Computed properties of Ba4As2HBr (R-3m)

Ba4As2HBr was built from Sr4N2HBr (R-3m; itself a constructed crystal) by replacing N by As, then replacing Sr by Ba.

How was it computed?
r2SCAN: meta-GGA DFT (our DFT code), gave the structure
HSE06: hybrid DFT (VASP), at the r2SCAN geometry
PBEsol: plane-wave DFT (our DFT code), relaxed for itself
PET-OMAD-S: machine-learned potential, relaxed for itself

Computing times, on virtual CPUs of a shared AMD EPYC server
Method | k-points | One run
r2SCAN (our DFT code) | 6×6×6 | 49 s on 1 CPU
PBEsol (our DFT code) | 6×6×6 | 35 s on 1 CPU
MGGAC (VASP) | 6×6×6 | not given
rSCAN (VASP) | 6×6×6 | not given
HSE06 (VASP) | 3×3×3 | not given
HSEsol (VASP) | 3×3×3 | not given
PET-OMAD-S | n/a | under 1 s on 1 CPU
One run is the wall time to compute the 8-atom cell from scratch, at fixed geometry with those k-points, plus any analysis of its bands, orbitals and charges, which differs between methods.

The formation energy's elemental references include the Br2 molecule.

Where are the atoms?
The crystal is trigonal, R-3m (No. 166, hexagonal axes), with a = 4.757 Å, c = 43.494 Å. Its sites are H 3a (0, 0, 0); As 6c (0, 0, 0.2575); Br 3b (0, 0, 1/2); Ba 6c (0, 0, 0.1153), 6c (0, 0, 0.3698).

What is known of its stability?
At 0 K, r2SCAN finds no imaginary vibration at the zone centre.

What does the calculation predict?
Property | Method and value
Band gap (eV) | r2SCAN gives 1.51, HSE06 gives 1.92, PBEsol gives 1.15
Formation energy (eV/atom) | r2SCAN gives −1.479, PBEsol gives −1.253, PET-OMAD-S gives −1.227
Volume per atom (Å³) | r2SCAN gives 35.52, PBEsol gives 33.23, PET-OMAD-S gives 34.32
Mean static permittivity | r2SCAN gives 18.2
Bulk modulus (GPa) | PBEsol gives 20, PET-OMAD-S gives 23
Harmonic-mean electron mass (m_e) | r2SCAN gives 0.629, PBEsol gives 0.559
Mean electronic permittivity | r2SCAN gives 5.81
Shear modulus (GPa) | PBEsol gives 13, PET-OMAD-S gives 14

In r2SCAN the gap is nearly direct; the valence edge is mainly As p; the conduction edge is mainly Ba d.